Relaxed structures: Fm-3m Au(100) on R-3m RbLaS2(10-14)

9 cells of Au(100) on 2 of RbLaS2(10-14), with [01-1] along [1-210]; the film is strained by +4.1% and −1.5% in the plane and −2.4% along its normal. The learned potential PET-MAD placed the film on the substrate, for up to three pairs of terminations. DFT then relaxed up to 6 Å on each side of the interface, with the rest of the substrate held and the rest of the film rigid, and the same atoms of each slab alone.

The interface (Au54La12Rb12S24), relaxed in r2SCAN+rVV10:
102
Lattice="8.5906 0 0 0 9.0807 0 0 0 43.2" pbc="T T F"
S 0.002 1.538 7.396
S 4.297 1.538 7.396
Rb 2.152 7.984 7.412
Rb 6.447 7.984 7.412
La 2.146 3.347 7.694
La 6.442 3.347 7.694
S 0.001 5.352 7.742
S 4.296 5.352 7.742
S 2.147 3.536 10.483
S 6.442 3.536 10.483
Rb 0.001 0.945 10.644
Rb 4.296 0.945 10.644
La 4.293 5.535 10.611
La 8.589 5.535 10.611
S 2.145 7.466 10.816
S 6.44 7.466 10.816
S 0 5.57 13.534
S 4.295 5.57 13.534
Rb 2.148 2.986 13.739
Rb 6.443 2.986 13.739
La 2.148 7.526 13.739
La 6.443 7.526 13.739
S 0 0.402 13.944
S 4.295 0.402 13.944
S 2.148 7.601 16.65
S 6.443 7.601 16.65
La 0 0.477 16.855
La 4.295 0.477 16.855
Rb 0 5.017 16.855
Rb 4.295 5.017 16.855
S 2.148 2.433 17.059
S 6.443 2.433 17.059
S 0.004 0.543 19.744
S 4.299 0.545 19.756
Rb 2.158 7.026 19.916
Rb 6.442 7.027 19.919
La 2.152 2.499 19.978
La 6.449 2.498 19.979
S 0.006 4.441 20.159
S 4.301 4.432 20.218
S 2.131 2.563 22.893
S 6.48 2.564 22.895
Rb 0.011 9.047 23.011
La 0.01 4.56 23.06
S 2.157 6.459 23.065
S 6.455 6.459 23.071
Rb 4.305 9.06 23.062
La 4.304 4.526 23.152
Au 1.553 2.773 25.398
Au 7.082 2.772 25.401
Au 1.561 6.282 25.444
Au 7.077 6.286 25.446
Au 4.319 3.055 25.938
Au 7.195 0 26.043
Au 4.32 6.029 25.962
Au 1.448 9.08 26.04
Au 4.322 0.006 26.179
Au 0.022 4.515 27.037
Au 0.026 1.774 27.696
Au 2.707 4.536 27.686
Au 5.929 4.536 27.689
Au 0.027 7.276 27.691
Au 2.836 1.622 27.865
Au 5.806 1.623 27.866
Au 2.837 7.466 27.873
Au 5.805 7.466 27.874
Au 1.422 9.078 29.731
Au 7.222 9.078 29.731
Au 4.322 0.002 29.772
Au 1.434 3.078 29.773
Au 4.321 3.093 29.755
Au 7.21 3.078 29.773
Au 1.437 5.996 29.775
Au 4.321 5.983 29.755
Au 7.206 5.996 29.775
Au 0.026 1.509 31.746
Au 2.89 1.509 31.746
Au 5.753 1.509 31.746
Au 0.026 4.536 31.746
Au 2.89 4.536 31.746
Au 5.753 4.536 31.746
Au 0.026 7.563 31.746
Au 2.89 7.563 31.746
Au 5.753 7.563 31.746
Au 1.454 3.016 33.768
Au 4.318 3.016 33.768
Au 7.181 3.016 33.768
Au 1.454 6.043 33.768
Au 4.318 6.043 33.768
Au 7.181 6.043 33.768
Au 1.454 9.07 33.768
Au 4.318 9.07 33.768
Au 7.181 9.07 33.768
Au 0.025 1.504 35.754
Au 2.889 1.504 35.754
Au 5.752 1.504 35.754
Au 0.025 4.53 35.754
Au 2.889 4.53 35.754
Au 5.752 4.53 35.754
Au 0.025 7.557 35.754
Au 2.889 7.557 35.754
Au 5.752 7.557 35.754

The strained slab of Fm-3m Au(100) alone (Au54), relaxed in r2SCAN+rVV10:
54
Lattice="8.5906 0 0 0 9.0807 0 0 0 23.04" pbc="T T F"
Au 1.457 0.002 6.622
Au 4.32 0.002 6.622
Au 7.184 0.002 6.622
Au 1.457 3.028 6.622
Au 4.32 3.028 6.622
Au 7.184 3.028 6.622
Au 1.457 6.055 6.622
Au 4.32 6.055 6.622
Au 7.184 6.055 6.622
Au 0.025 1.515 8.557
Au 2.888 1.515 8.557
Au 5.752 1.515 8.557
Au 0.025 4.542 8.557
Au 2.888 4.542 8.557
Au 5.752 4.542 8.557
Au 0.025 7.569 8.557
Au 2.888 7.569 8.557
Au 5.752 7.569 8.557
Au 1.456 0.002 10.543
Au 4.32 0.002 10.543
Au 7.184 0.002 10.543
Au 1.456 3.029 10.543
Au 4.32 3.029 10.543
Au 7.184 3.029 10.543
Au 1.456 6.056 10.543
Au 4.32 6.056 10.543
Au 7.184 6.056 10.543
Au 0.025 1.515 12.525
Au 2.888 1.515 12.525
Au 5.752 1.515 12.525
Au 0.025 4.542 12.525
Au 2.888 4.542 12.525
Au 5.752 4.542 12.525
Au 0.025 7.569 12.525
Au 2.888 7.569 12.525
Au 5.752 7.569 12.525
Au 1.453 3.021 14.548
Au 4.316 3.021 14.548
Au 7.18 3.021 14.548
Au 1.453 6.048 14.548
Au 4.316 6.048 14.548
Au 7.18 6.048 14.548
Au 1.453 9.075 14.548
Au 4.316 9.075 14.548
Au 7.18 9.075 14.548
Au 0.024 1.509 16.534
Au 2.887 1.509 16.534
Au 5.751 1.509 16.534
Au 0.024 4.536 16.534
Au 2.887 4.536 16.534
Au 5.751 4.536 16.534
Au 0.024 7.563 16.534
Au 2.887 7.563 16.534
Au 5.751 7.563 16.534
